Relaxed point defects in MgTiO3 (R-3)

Each is one defect in a periodic cell, named by the atoms that it adds and removes. Nearby atoms may have rearranged, and its site needn't be the most stable one. Unless it was free, the lattice is the bulk crystal's, which may come from another functional.

One O vacancy (Mg16O47Ti16, charge +1, atomic moments summing to 0.6 μB), loosely relaxed in r2SCAN:
79
Lattice="-5.0537 -8.7533 0 -10.1074 0 0 -5.0537 -2.9178 -9.2521" pbc="T T T"
Mg -10.1 -8.752 -8.957
Mg -15.148 -8.746 -8.965
Mg -12.622 -4.377 -8.952
Mg -7.604 -4.373 -8.997
O -16.991 -8.802 -8.066
O -9.256 -7.116 -8.054
O -9.418 -4.459 -8.059
O -6.766 -2.749 -8.078
O -14.181 -10.292 -8.036
O -9.104 -10.303 -8.026
O -11.931 -8.846 -8.049
O -14.312 -7.119 -8.034
O -11.642 -5.928 -8.046
O -6.587 -5.873 -8.048
O -14.43 -4.45 -8.027
O -11.799 -2.75 -8.034
Ti -5.105 -2.913 -7.295
Ti -12.619 -7.312 -7.246
Ti -7.587 -7.194 -7.233
Ti -10.103 -2.927 -7.245
Ti -17.611 -10.068 -6.739
Ti -12.639 -10.213 -6.623
Ti -15.111 -5.83 -6.624
Ti -10.135 -5.839 -6.642
O -16.017 -10.391 -5.817
O -10.92 -10.407 -5.834
O -13.326 -8.677 -5.819
O -8.273 -8.662 -5.816
O -16.134 -7.185 -5.833
O -11.088 -7.217 -5.823
O -13.454 -6.007 -5.809
O -8.415 -5.992 -5.846
O -10.815 -4.303 -5.822
O -5.645 -4.236 -5.807
O -8.559 -2.842 -5.829
Mg -15.166 -8.751 -4.915
Mg -10.097 -8.769 -4.928
Mg -7.573 -4.38 -4.92
Mg -12.558 -4.498 -4.825
Mg -12.63 -7.335 -4.314
Mg -7.582 -7.297 -4.324
Mg -10.104 -2.917 -4.333
Mg -5.15 -2.927 -4.235
O -11.959 -3.023 -3.468
O -4.2 -1.327 -3.469
O -11.642 -8.867 -3.43
O -6.598 -8.841 -3.431
O -14.467 -7.379 -3.427
O -9.412 -7.389 -3.43
O -11.796 -5.713 -3.387
O -6.732 -5.664 -3.438
O -9.134 -4.478 -3.431
O -4.062 -4.458 -3.442
O -6.937 -3.013 -3.419
O -9.272 -1.291 -3.427
Ti -10.09 -5.85 -2.616
Ti -5.057 -5.84 -2.626
Ti -7.606 -1.454 -2.604
Ti -2.528 -1.471 -2.646
Ti -15.183 -8.755 -2.012
Ti -10.119 -8.76 -2.009
Ti -12.632 -4.386 -1.981
Ti -7.588 -4.373 -2
O -13.491 -8.933 -1.204
O -8.427 -8.93 -1.226
O -10.799 -7.232 -1.186
O -5.751 -7.212 -1.196
O -13.625 -5.753 -1.191
O -8.572 -5.757 -1.198
O -10.95 -4.542 -1.191
O -5.902 -4.544 -1.209
O -8.28 -2.84 -1.185
O -3.227 -2.837 -1.209
O -11.098 -1.384 -1.21
O -6.041 -1.383 -1.202
Mg -12.642 -7.316 -0.339
Mg -7.591 -7.297 -0.308
Mg -10.106 -2.908 -0.291
Mg -5.058 -2.922 -0.302

One Ti vacancy (Mg16O48Ti15, charge -4), loosely relaxed in r2SCAN:
79
Lattice="-5.0537 -8.7533 0 -10.1074 0 0 -5.0537 -2.9178 -9.2521" pbc="T T T"
Mg -15.16 -8.754 -9.002
Mg -10.08 -8.776 -8.889
Mg -12.667 -4.388 -8.892
Mg -7.573 -4.342 -8.891
O -14.263 -10.272 -8.123
O -8.991 -10.159 -8.082
O -16.924 -8.772 -8.123
O -11.91 -8.837 -8.066
O -14.294 -7.217 -8.122
O -6.608 -5.896 -8.068
O -14.409 -4.639 -8.083
O -11.805 -2.775 -8.065
O -6.919 -2.708 -8.082
O -9.241 -7.117 -8.042
O -11.651 -5.944 -8.043
O -9.43 -4.445 -8.044
Ti -12.721 -7.349 -7.218
Ti -7.487 -7.342 -7.219
Ti -10.11 -2.815 -7.219
Ti -12.399 -10.356 -6.708
Ti -17.929 -10.343 -6.708
Ti -15.154 -5.562 -6.709
Ti -10.109 -5.836 -6.645
O -15.996 -10.389 -5.867
O -13.326 -8.658 -5.866
O -16.159 -7.213 -5.867
O -8.272 -8.674 -5.816
O -11.072 -7.195 -5.789
O -13.484 -6.005 -5.818
O -8.446 -5.993 -5.792
O -10.801 -4.319 -5.787
O -8.567 -2.826 -5.817
O -5.838 -4.379 -5.65
O -10.981 -10.263 -5.649
O -13.502 -2.865 -5.648
Mg -15.161 -8.753 -5.06
Mg -10.075 -8.708 -4.92
Mg -12.61 -4.428 -4.919
Mg -7.636 -4.373 -4.92
Mg -5.053 -2.918 -4.543
Mg -12.653 -7.323 -4.397
Mg -7.544 -7.296 -4.397
Mg -10.123 -2.886 -4.396
O -11.663 -8.803 -3.372
O -6.596 -8.842 -3.43
O -14.468 -7.375 -3.431
O -9.387 -7.371 -3.428
O -11.795 -5.692 -3.424
O -6.756 -5.697 -3.373
O -9.138 -4.444 -3.425
O -4.063 -4.449 -3.4
O -11.901 -3.004 -3.372
O -6.876 -3.011 -3.399
O -9.258 -1.291 -3.428
O -4.222 -1.294 -3.398
Ti -10.105 -5.836 -2.642
Ti -5.04 -5.834 -2.623
Ti -7.582 -1.469 -2.624
Ti -2.534 -1.448 -2.623
Ti -15.161 -8.753 -2.001
Ti -10.12 -8.773 -2.003
Ti -12.645 -4.357 -2.004
Ti -7.558 -4.379 -2.004
O -13.478 -8.922 -1.212
O -8.427 -8.912 -1.226
O -10.82 -7.207 -1.227
O -5.748 -7.21 -1.21
O -13.612 -5.754 -1.226
O -8.561 -5.768 -1.228
O -10.939 -4.533 -1.23
O -5.89 -4.538 -1.187
O -8.282 -2.842 -1.225
O -3.232 -2.833 -1.186
O -11.094 -1.374 -1.211
O -6.036 -1.385 -1.188
Mg -12.637 -7.29 -0.257
Mg -7.584 -7.299 -0.258
Mg -10.101 -2.919 -0.259
Mg -5.053 -2.918 -0.223

One Ti vacancy (Mg16O48Ti15, charge -3, atomic moments summing to 0.8 μB), loosely relaxed in r2SCAN:
79
Lattice="-5.0537 -8.7533 0 -10.1074 0 0 -5.0537 -2.9178 -9.2521" pbc="T T T"
Mg -15.2 -8.756 -8.993
Mg -10.139 -8.703 -8.961
Mg -12.657 -4.389 -8.886
Mg -7.553 -4.337 -8.908
O -14.281 -10.27 -8.123
O -8.971 -10.067 -8.102
O -17.035 -8.829 -8.114
O -11.922 -8.834 -8.068
O -14.325 -7.218 -8.112
O -6.617 -5.909 -8.07
O -14.411 -4.621 -8.082
O -9.419 -4.444 -8.061
O -6.9 -2.697 -8.093
O -9.257 -7.117 -8.045
O -11.65 -5.948 -8.037
O -11.809 -2.766 -8.021
Ti -12.746 -7.354 -7.213
Ti -7.523 -7.302 -7.199
Ti -10.058 -2.857 -7.239
Ti -12.39 -10.346 -6.715
Ti -15.153 -5.573 -6.713
Ti -17.755 -10.331 -6.582
Ti -10.144 -5.852 -6.649
O -13.32 -8.658 -5.863
O -16.173 -7.23 -5.88
O -15.986 -10.377 -5.83
O -8.27 -8.701 -5.803
O -11.079 -7.203 -5.786
O -13.485 -6.005 -5.82
O -8.447 -6.015 -5.813
O -10.798 -4.317 -5.795
O -8.57 -2.834 -5.832
O -10.963 -10.273 -5.672
O -5.83 -4.379 -5.663
O -13.488 -2.846 -5.664
Mg -15.138 -8.73 -5.02
Mg -10.084 -8.718 -4.911
Mg -12.607 -4.438 -4.911
Mg -7.634 -4.385 -4.927
Mg -5.06 -2.92 -4.532
Mg -12.647 -7.323 -4.384
Mg -7.548 -7.302 -4.378
Mg -10.105 -2.899 -4.376
O -11.659 -8.811 -3.374
O -6.593 -8.844 -3.426
O -14.467 -7.378 -3.436
O -9.39 -7.376 -3.43
O -11.793 -5.692 -3.424
O -6.756 -5.697 -3.383
O -9.132 -4.452 -3.43
O -4.059 -4.451 -3.414
O -11.903 -3.007 -3.383
O -6.884 -3.006 -3.41
O -9.258 -1.287 -3.424
O -4.219 -1.3 -3.4
Ti -10.104 -5.842 -2.636
Ti -5.04 -5.832 -2.639
Ti -7.584 -1.473 -2.619
Ti -2.531 -1.454 -2.617
Ti -15.166 -8.752 -1.996
Ti -10.116 -8.778 -2.01
Ti -12.641 -4.357 -2.007
Ti -7.567 -4.381 -2.012
O -13.485 -8.922 -1.195
O -8.425 -8.917 -1.227
O -10.811 -7.21 -1.225
O -5.745 -7.204 -1.202
O -13.618 -5.755 -1.234
O -8.568 -5.761 -1.225
O -10.947 -4.542 -1.216
O -5.886 -4.524 -1.204
O -8.277 -2.843 -1.223
O -3.23 -2.834 -1.191
O -11.093 -1.376 -1.208
O -6.043 -1.375 -1.179
Mg -12.611 -7.314 -0.307
Mg -7.598 -7.296 -0.265
Mg -10.093 -2.92 -0.265
Mg -5.053 -2.905 -0.241

One interstitial O atom (Mg16O49Ti16, charge -1, atomic moments summing to 0.9 μB), loosely relaxed in r2SCAN:
81
Lattice="-5.0537 -8.7533 0 -10.1074 0 0 -5.0537 -2.9178 -9.2521" pbc="T T T"
Mg -15.159 -8.753 -8.995
Mg -12.624 -4.374 -8.953
Mg -10.117 -8.751 -8.946
Mg -7.568 -4.391 -8.949
O -14.168 -10.279 -8.066
O -16.984 -8.836 -8.072
O -11.943 -8.849 -8.075
O -14.291 -7.135 -8.065
O -6.534 -5.938 -8.124
O -14.445 -4.45 -8.053
O -11.801 -2.717 -8.101
O -9.132 -10.286 -8.046
O -9.275 -7.126 -8.028
O -11.638 -5.907 -8.017
O -9.403 -4.455 -8.044
O -6.729 -2.764 -8.045
Ti -12.6 -7.297 -7.258
Ti -7.571 -7.254 -7.293
Ti -10.134 -2.921 -7.29
Ti -5.045 -2.918 -7.239
Ti -17.687 -10.174 -6.642
Ti -12.652 -10.217 -6.64
Ti -15.139 -5.849 -6.649
Ti -10.078 -5.808 -6.522
O -8.205 -5.904 -6.018
O -10.915 -4.153 -5.952
O -11.105 -7.33 -5.876
O -10.964 -10.393 -5.823
O -16.01 -10.33 -5.845
O -13.343 -8.684 -5.825
O -8.282 -8.638 -5.826
O -16.108 -7.222 -5.846
O -13.46 -6.011 -5.827
O -5.716 -4.302 -5.827
O -13.613 -2.807 -5.827
O -8.577 -2.832 -5.832
Mg -10.095 -8.798 -4.88
Mg -15.163 -8.747 -4.921
Mg -12.656 -4.376 -4.902
Mg -7.547 -4.338 -4.916
O -10.012 -5.828 -4.602
Mg -7.571 -7.297 -4.357
Mg -10.128 -2.873 -4.369
Mg -12.664 -7.33 -4.338
Mg -5.051 -2.928 -4.334
O -6.603 -8.865 -3.428
O -11.643 -8.843 -3.417
O -14.496 -7.372 -3.429
O -6.764 -5.664 -3.429
O -4.105 -4.459 -3.414
O -11.94 -3.031 -3.43
O -6.864 -2.991 -3.425
O -4.208 -1.354 -3.403
O -9.252 -1.279 -3.429
O -9.308 -7.551 -3.287
O -11.972 -5.748 -3.287
O -9.109 -4.299 -3.347
Ti -10.125 -5.867 -2.716
Ti -5.077 -5.829 -2.611
Ti -7.562 -1.459 -2.612
Ti -2.53 -1.496 -2.611
Ti -15.169 -8.759 -2.015
Ti -10.083 -8.759 -1.955
Ti -12.638 -4.42 -1.974
Ti -7.605 -4.374 -1.989
O -13.486 -8.912 -1.207
O -10.814 -7.219 -1.207
O -5.768 -7.223 -1.202
O -8.571 -5.77 -1.235
O -10.94 -4.554 -1.228
O -5.913 -4.543 -1.189
O -8.267 -2.826 -1.171
O -3.226 -2.848 -1.182
O -11.081 -1.388 -1.208
O -6.049 -1.403 -1.184
O -8.415 -8.964 -1.145
O -13.669 -5.746 -1.149
Mg -12.644 -7.288 -0.302
Mg -7.588 -7.305 -0.297
Mg -10.094 -2.927 -0.314
Mg -5.053 -2.924 -0.253

One interstitial Ti atom (Mg16O48Ti17, charge +4), loosely relaxed in r2SCAN:
81
Lattice="-5.0537 -8.7533 0 -10.1074 0 0 -5.0537 -2.9178 -9.2521" pbc="T T T"
Mg -15.142 -8.77 -8.889
Mg -10.103 -8.733 -8.889
Mg -12.655 -4.387 -8.892
O -9.108 -10.289 -8.043
O -16.988 -8.855 -8.043
O -11.942 -8.864 -7.97
O -14.338 -7.112 -7.967
O -11.623 -5.911 -7.966
O -6.68 -5.823 -8.002
O -14.486 -4.462 -7.953
O -9.28 -4.438 -8.003
O -6.78 -2.876 -8.002
O -11.806 -2.747 -8.044
O -14.164 -10.318 -7.948
O -9.252 -7.11 -7.948
Ti -7.543 -7.363 -7.238
Ti -12.636 -7.296 -7.185
Ti -10.185 -2.92 -7.24
Ti -5.013 -2.856 -7.238
Mg -7.579 -4.378 -6.939
Ti -17.691 -10.212 -6.591
Ti -12.634 -10.158 -6.579
Ti -15.112 -5.862 -6.576
Ti -10.158 -5.867 -6.578
O -15.981 -10.403 -5.827
O -10.943 -10.393 -5.824
O -13.323 -8.669 -5.765
O -8.272 -8.643 -5.822
O -16.161 -7.212 -5.824
O -11.099 -7.208 -5.765
O -13.478 -6.013 -5.765
O -10.795 -4.281 -5.821
O -13.648 -2.846 -5.825
O -8.361 -5.808 -5.721
O -5.948 -4.338 -5.722
O -8.421 -2.988 -5.72
Mg -10.114 -8.762 -4.899
Mg -15.163 -8.746 -4.9
Mg -12.626 -4.382 -4.898
Ti -7.592 -4.379 -4.446
Mg -12.633 -7.296 -4.256
Mg -7.583 -7.325 -4.298
Mg -10.135 -2.9 -4.298
Mg -5.028 -2.911 -4.3
O -6.568 -8.842 -3.459
O -11.954 -3.026 -3.457
O -4.223 -1.271 -3.456
O -11.655 -8.861 -3.385
O -14.477 -7.367 -3.388
O -9.423 -7.348 -3.425
O -11.77 -5.665 -3.384
O -4.09 -4.49 -3.424
O -9.23 -1.299 -3.424
O -6.791 -5.672 -3.321
O -9.1 -4.411 -3.323
O -6.852 -3.05 -3.321
Ti -2.527 -1.46 -2.724
Ti -10.148 -5.917 -2.526
Ti -4.965 -5.837 -2.528
Ti -7.625 -1.39 -2.529
Ti -10.106 -8.8 -1.998
Ti -15.2 -8.738 -1.997
Ti -12.601 -4.354 -1.997
Ti -7.579 -4.379 -1.711
O -8.393 -8.894 -1.271
O -3.264 -2.825 -1.267
O -11.084 -1.419 -1.27
O -13.487 -8.934 -1.187
O -10.792 -7.218 -1.185
O -13.625 -5.742 -1.186
O -5.75 -7.232 -1.141
O -8.576 -5.771 -1.078
O -10.968 -4.54 -1.14
O -5.878 -4.546 -1.074
O -8.288 -2.821 -1.076
O -6.024 -1.368 -1.14
Mg -12.635 -7.298 -0.307
Mg -7.578 -7.333 -0.244
Mg -10.14 -2.904 -0.244
Mg -5.021 -2.9 -0.242
Mg -2.525 -1.46 -0.039

One interstitial Ti atom (Mg16O48Ti17, charge +3, atomic moments summing to 0.9 μB), loosely relaxed in r2SCAN:
81
Lattice="-5.0537 -8.7533 0 -10.1074 0 0 -5.0537 -2.9178 -9.2521" pbc="T T T"
Mg -15.141 -8.764 -8.903
Mg -10.109 -8.734 -8.903
Mg -12.65 -4.392 -8.906
O -14.167 -10.312 -7.958
O -9.112 -10.288 -8.037
O -16.987 -8.852 -8.037
O -11.943 -8.866 -7.976
O -14.339 -7.111 -7.97
O -9.255 -7.116 -7.957
O -11.62 -5.911 -7.971
O -6.681 -5.818 -7.995
O -14.478 -4.463 -7.961
O -9.277 -4.439 -7.996
O -6.782 -2.878 -7.995
O -11.804 -2.75 -8.038
Ti -7.55 -7.356 -7.235
Ti -12.633 -7.298 -7.194
Ti -10.174 -2.914 -7.236
Ti -5.014 -2.868 -7.235
Mg -7.58 -4.378 -6.903
Ti -17.691 -10.213 -6.595
Ti -12.639 -10.163 -6.574
Ti -15.113 -5.859 -6.574
Ti -10.154 -5.868 -6.574
O -15.984 -10.397 -5.825
O -10.941 -10.389 -5.824
O -13.327 -8.662 -5.767
O -8.275 -8.647 -5.82
O -16.158 -7.216 -5.823
O -11.103 -7.215 -5.766
O -13.472 -6.011 -5.768
O -10.801 -4.282 -5.821
O -13.643 -2.846 -5.822
O -8.377 -5.848 -5.741
O -5.908 -4.331 -5.742
O -8.451 -2.953 -5.737
Mg -10.118 -8.759 -4.888
Mg -15.158 -8.744 -4.889
Mg -12.627 -4.387 -4.888
Ti -7.589 -4.379 -4.432
Mg -12.633 -7.296 -4.25
Mg -7.582 -7.331 -4.298
Mg -10.139 -2.898 -4.299
Mg -5.024 -2.906 -4.3
O -6.568 -8.849 -3.457
O -11.959 -3.022 -3.457
O -4.217 -1.268 -3.456
O -11.648 -8.843 -3.373
O -14.467 -7.38 -3.376
O -9.421 -7.343 -3.423
O -11.789 -5.668 -3.372
O -4.095 -4.491 -3.422
O -9.227 -1.303 -3.42
O -6.761 -5.734 -3.317
O -9.168 -4.409 -3.32
O -6.816 -2.993 -3.32
Ti -2.527 -1.46 -2.714
Ti -10.134 -5.892 -2.532
Ti -4.993 -5.836 -2.534
Ti -7.611 -1.413 -2.535
Ti -10.113 -8.783 -1.992
Ti -15.183 -8.74 -1.992
Ti -12.612 -4.369 -1.992
Ti -7.578 -4.382 -1.809
O -8.393 -8.892 -1.263
O -3.266 -2.825 -1.26
O -11.082 -1.421 -1.262
O -13.487 -8.932 -1.174
O -10.795 -7.217 -1.173
O -13.623 -5.744 -1.173
O -5.746 -7.243 -1.129
O -8.583 -5.764 -1.089
O -5.879 -4.556 -1.088
O -10.979 -4.536 -1.131
O -8.277 -2.819 -1.089
O -6.015 -1.359 -1.129
Mg -12.635 -7.298 -0.305
Mg -7.584 -7.319 -0.253
Mg -10.124 -2.907 -0.253
Mg -5.033 -2.913 -0.251
Mg -2.526 -1.461 -0.027

O in place of one Mg atom (Mg15O49Ti16, charge +2, atomic moments summing to 1.7 μB), loosely relaxed in r2SCAN:
80
Lattice="-5.0537 -8.7533 0 -10.1074 0 0 -5.0537 -2.9178 -9.2521" pbc="T T T"
Mg -15.151 -8.734 -8.923
Mg -10.137 -8.711 -8.881
Mg -12.638 -4.375 -8.921
Mg -7.612 -4.365 -8.922
O -14.199 -10.31 -8.085
O -9.137 -10.253 -8.063
O -11.99 -8.804 -8.09
O -6.602 -5.903 -8.089
O -14.464 -4.447 -8.06
O -9.425 -4.443 -8.064
O -6.754 -2.73 -8.127
O -17.002 -8.791 -8.048
O -14.319 -7.111 -8.036
O -9.266 -7.101 -8.034
O -11.645 -5.912 -8.032
O -11.842 -2.762 -7.983
Ti -5.112 -2.895 -7.256
Ti -12.648 -7.276 -7.232
Ti -7.573 -7.18 -7.224
Ti -10.078 -2.92 -7.218
Ti -12.639 -10.175 -6.668
Ti -17.598 -10.061 -6.7
Ti -15.126 -5.794 -6.618
Ti -10.122 -5.836 -6.628
O -10.954 -10.339 -5.964
O -13.426 -2.957 -6.038
O -5.776 -4.287 -5.946
O -8.568 -2.821 -5.856
O -15.983 -10.33 -5.825
O -13.319 -8.651 -5.814
O -8.31 -8.713 -5.76
O -16.168 -7.188 -5.839
O -11.101 -7.188 -5.803
O -13.475 -5.98 -5.77
O -8.419 -5.995 -5.822
O -10.754 -4.283 -5.806
Mg -10.181 -8.793 -4.986
Mg -15.158 -8.704 -4.951
Mg -7.498 -4.328 -4.952
Mg -12.529 -4.399 -4.927
Mg -10.051 -2.886 -4.351
Mg -12.625 -7.298 -4.317
Mg -7.611 -7.295 -4.339
O -4.746 -2.99 -3.854
O -4.075 -4.157 -3.451
O -4.169 -1.799 -3.539
O -11.577 -8.88 -3.42
O -6.617 -8.844 -3.43
O -9.444 -7.463 -3.397
O -14.468 -7.328 -3.403
O -6.746 -5.658 -3.435
O -11.852 -5.65 -3.367
O -9.166 -4.501 -3.444
O -11.856 -3.011 -3.392
O -7.097 -3.031 -3.409
O -9.265 -1.232 -3.408
Ti -10.09 -5.838 -2.637
Ti -7.548 -1.498 -2.604
Ti -5.195 -5.904 -2.495
Ti -2.321 -1.477 -2.503
Ti -15.05 -8.743 -2.06
Ti -7.629 -4.337 -2.003
Ti -10.211 -8.667 -1.935
Ti -12.54 -4.362 -1.932
O -8.463 -8.963 -1.308
O -13.468 -8.889 -1.186
O -5.784 -7.183 -1.238
O -8.61 -5.774 -1.241
O -13.655 -5.688 -1.243
O -10.908 -4.543 -1.159
O -5.921 -4.516 -1.219
O -8.296 -2.816 -1.165
O -3.185 -2.827 -1.176
O -11.054 -1.359 -1.202
O -6.052 -1.397 -1.214
O -10.872 -7.207 -1.129
Mg -7.625 -7.309 -0.323
Mg -12.716 -7.247 -0.264
Mg -5.047 -2.907 -0.283
Mg -10.084 -2.899 -0.238

O in place of one Mg atom (Mg15O49Ti16, charge +4, atomic moments summing to 1.6 μB), loosely relaxed in r2SCAN:
80
Lattice="-5.0537 -8.7533 0 -10.1074 0 0 -5.0537 -2.9178 -9.2521" pbc="T T T"
Mg -15.174 -8.768 -8.919
Mg -10.091 -8.733 -8.931
Mg -12.597 -4.403 -8.918
Mg -7.607 -4.415 -8.881
O -14.443 -4.482 -8.151
O -9.117 -10.28 -8.104
O -14.294 -7.147 -8.074
O -11.636 -5.95 -8.073
O -6.742 -2.804 -8.053
O -11.786 -2.748 -8.09
O -14.175 -10.321 -8.039
O -11.896 -8.87 -8.026
O -17 -8.835 -8.034
O -9.258 -7.118 -8.042
O -6.588 -5.928 -8.027
O -9.434 -4.468 -8.037
Ti -4.976 -2.947 -7.334
Ti -12.567 -7.309 -7.23
Ti -7.603 -7.318 -7.219
Ti -10.191 -2.949 -7.226
Ti -12.787 -10.233 -6.686
Ti -15.102 -5.997 -6.734
Ti -17.71 -10.198 -6.627
Ti -10.09 -5.822 -6.646
O -10.896 -10.168 -6.049
O -5.88 -4.308 -6.018
O -13.63 -2.869 -5.979
O -16.018 -10.415 -5.828
O -13.357 -8.675 -5.84
O -8.287 -8.68 -5.778
O -16.133 -7.223 -5.817
O -11.136 -7.169 -5.826
O -13.491 -5.979 -5.839
O -8.444 -6.044 -5.8
O -10.784 -4.279 -5.821
O -8.509 -2.836 -5.736
Mg -15.179 -8.79 -4.962
Mg -7.601 -4.443 -4.958
Mg -12.659 -4.304 -4.992
Mg -10.134 -8.643 -4.946
Mg -12.678 -7.269 -4.36
Mg -7.569 -7.301 -4.324
Mg -10.093 -2.927 -4.32
O -5.117 -2.65 -3.862
O -3.936 -4.61 -3.467
O -6.415 -2.74 -3.534
O -6.607 -8.862 -3.415
O -11.643 -8.776 -3.41
O -14.504 -7.378 -3.413
O -9.402 -7.43 -3.39
O -11.789 -5.661 -3.434
O -6.725 -5.584 -3.436
O -9.04 -4.451 -3.393
O -11.94 -3.013 -3.422
O -4.458 -1.531 -3.431
O -9.234 -1.286 -3.43
Ti -10.123 -5.834 -2.644
Ti -5.102 -5.859 -2.548
Ti -2.379 -1.524 -2.499
Ti -7.638 -1.27 -2.507
Ti -15.196 -8.687 -2.074
Ti -12.594 -4.405 -1.962
Ti -10.164 -8.681 -1.936
Ti -7.627 -4.494 -1.939
O -8.451 -8.98 -1.266
O -8.21 -2.84 -1.318
O -13.488 -8.883 -1.225
O -10.818 -7.164 -1.178
O -5.775 -7.208 -1.204
O -13.623 -5.754 -1.203
O -10.899 -4.554 -1.215
O -5.864 -4.535 -1.243
O -3.226 -2.86 -1.21
O -11.086 -1.407 -1.246
O -6.055 -1.344 -1.176
O -8.548 -5.81 -1.148
Mg -7.579 -7.387 -0.275
Mg -12.645 -7.265 -0.264
Mg -10.047 -2.915 -0.34
Mg -5.058 -2.909 -0.293

O in place of one Mg atom (Mg15O49Ti16, charge -4), loosely relaxed in r2SCAN:
80
Lattice="-5.0537 -8.7533 0 -10.1074 0 0 -5.0537 -2.9178 -9.2521" pbc="T T T"
Mg -15.159 -8.754 -8.998
Mg -7.515 -4.33 -8.853
Mg -10.103 -8.836 -8.84
Mg -12.71 -4.333 -8.831
O -12.036 -8.71 -8.217
O -6.658 -6.045 -8.186
O -11.615 -2.724 -8.226
O -14.2 -10.271 -8.083
O -16.953 -8.823 -8.081
O -14.33 -7.164 -8.081
O -9.031 -10.289 -8.015
O -9.298 -7.157 -8.012
O -11.654 -5.874 -8.013
O -14.512 -4.543 -8.016
O -9.367 -4.484 -8.02
O -6.787 -2.69 -8.006
Ti -12.652 -7.297 -7.229
Ti -7.573 -7.303 -7.22
Ti -10.094 -2.917 -7.231
Ti -17.662 -10.205 -6.743
Ti -12.661 -10.213 -6.743
Ti -15.157 -5.844 -6.728
Ti -5.031 -2.899 -6.688
Ti -10.114 -5.843 -6.592
O -13.136 -3.075 -6.263
O -11.003 -9.879 -6.228
O -6.103 -4.552 -6.128
O -15.924 -10.373 -5.861
O -13.379 -8.611 -5.861
O -16.178 -7.28 -5.857
O -8.263 -8.733 -5.783
O -11.113 -7.187 -5.795
O -13.525 -5.989 -5.787
O -8.435 -6.035 -5.795
O -10.761 -4.295 -5.793
O -8.527 -2.805 -5.786
O -4.962 -2.825 -4.984
Mg -10.078 -8.917 -4.856
Mg -15.159 -8.753 -4.928
Mg -12.767 -4.327 -4.861
Mg -7.521 -4.318 -4.854
Mg -12.64 -7.302 -4.356
Mg -7.574 -7.314 -4.352
Mg -10.107 -2.905 -4.355
O -11.65 -8.85 -3.424
O -6.575 -8.824 -3.388
O -14.453 -7.398 -3.388
O -9.398 -7.359 -3.429
O -11.786 -5.689 -3.427
O -6.737 -5.683 -3.412
O -9.148 -4.455 -3.425
O -11.943 -2.993 -3.427
O -9.277 -1.293 -3.386
O -3.975 -4.612 -3.323
O -7.053 -3.022 -3.33
O -4.121 -1.119 -3.303
Ti -10.11 -5.839 -2.636
Ti -5.064 -5.83 -2.577
Ti -7.558 -1.467 -2.58
Ti -2.52 -1.469 -2.571
Ti -15.153 -8.755 -1.988
Ti -10.071 -8.765 -1.97
Ti -12.665 -4.401 -1.979
Ti -7.588 -4.345 -1.977
O -13.477 -8.925 -1.166
O -10.822 -7.187 -1.23
O -5.742 -7.22 -1.163
O -8.577 -5.776 -1.229
O -10.931 -4.535 -1.227
O -5.896 -4.531 -1.191
O -3.235 -2.843 -1.187
O -11.087 -1.372 -1.167
O -6.02 -1.389 -1.194
O -8.418 -8.91 -1.107
O -13.615 -5.758 -1.114
O -8.283 -2.839 -1.114
Mg -12.633 -7.301 -0.286
Mg -7.569 -7.291 -0.281
Mg -10.115 -2.915 -0.276
Mg -5.054 -2.921 -0.241

O in place of one Mg atom (Mg15O49Ti16, charge +3, atomic moments summing to 0.8 μB), loosely relaxed in r2SCAN:
80
Lattice="-5.0537 -8.7533 0 -10.1074 0 0 -5.0537 -2.9178 -9.2521" pbc="T T T"
Mg -12.625 -4.382 -8.961
Mg -15.164 -8.724 -8.926
Mg -10.133 -8.706 -8.886
Mg -7.615 -4.385 -8.905
O -14.211 -10.301 -8.07
O -6.589 -5.921 -8.078
O -14.444 -4.466 -8.086
O -9.438 -4.446 -8.059
O -6.768 -2.743 -8.124
O -9.17 -10.25 -8.012
O -17.018 -8.809 -8.037
O -11.959 -8.82 -8.047
O -14.315 -7.113 -8.022
O -9.263 -7.102 -8.023
O -11.647 -5.912 -8.041
O -11.841 -2.754 -8.031
Ti -5.117 -2.988 -7.298
Ti -12.631 -7.254 -7.222
Ti -7.565 -7.205 -7.226
Ti -10.168 -2.955 -7.226
Ti -12.796 -10.176 -6.737
Ti -17.648 -10.085 -6.671
Ti -15.139 -5.831 -6.615
Ti -10.094 -5.842 -6.634
O -10.891 -10.243 -6.014
O -5.79 -4.275 -5.972
O -13.491 -2.97 -6.015
O -16.002 -10.354 -5.836
O -13.346 -8.668 -5.817
O -16.165 -7.193 -5.824
O -11.111 -7.17 -5.8
O -13.481 -5.988 -5.774
O -8.418 -6.003 -5.814
O -10.757 -4.269 -5.822
O -8.539 -2.813 -5.832
O -8.302 -8.706 -5.74
Mg -15.179 -8.724 -4.935
Mg -10.149 -8.7 -4.935
Mg -12.535 -4.4 -4.934
Mg -7.497 -4.347 -4.936
Mg -12.636 -7.297 -4.306
Mg -7.594 -7.289 -4.316
Mg -10.06 -2.889 -4.34
O -4.651 -2.95 -3.969
O -4.192 -1.773 -3.488
O -11.567 -8.871 -3.433
O -6.609 -8.845 -3.425
O -9.43 -7.45 -3.386
O -14.468 -7.337 -3.404
O -6.739 -5.658 -3.429
O -11.844 -5.641 -3.376
O -9.149 -4.491 -3.447
O -4.112 -4.1 -3.435
O -11.883 -3.009 -3.395
O -7.037 -3.028 -3.419
O -9.258 -1.241 -3.411
Ti -10.088 -5.822 -2.632
Ti -7.531 -1.502 -2.619
Ti -5.191 -5.92 -2.482
Ti -2.323 -1.465 -2.484
Ti -15.032 -8.756 -2.061
Ti -7.621 -4.35 -2.002
Ti -10.205 -8.658 -1.932
Ti -12.543 -4.346 -1.935
O -8.462 -8.96 -1.303
O -13.457 -8.883 -1.176
O -5.773 -7.19 -1.23
O -8.601 -5.768 -1.223
O -13.654 -5.682 -1.249
O -10.908 -4.543 -1.166
O -5.92 -4.528 -1.204
O -8.284 -2.818 -1.188
O -11.046 -1.363 -1.199
O -6.047 -1.396 -1.224
O -10.862 -7.193 -1.132
O -3.172 -2.825 -1.146
Mg -7.61 -7.32 -0.346
Mg -12.701 -7.238 -0.27
Mg -10.075 -2.915 -0.259
Mg -5.043 -2.911 -0.298
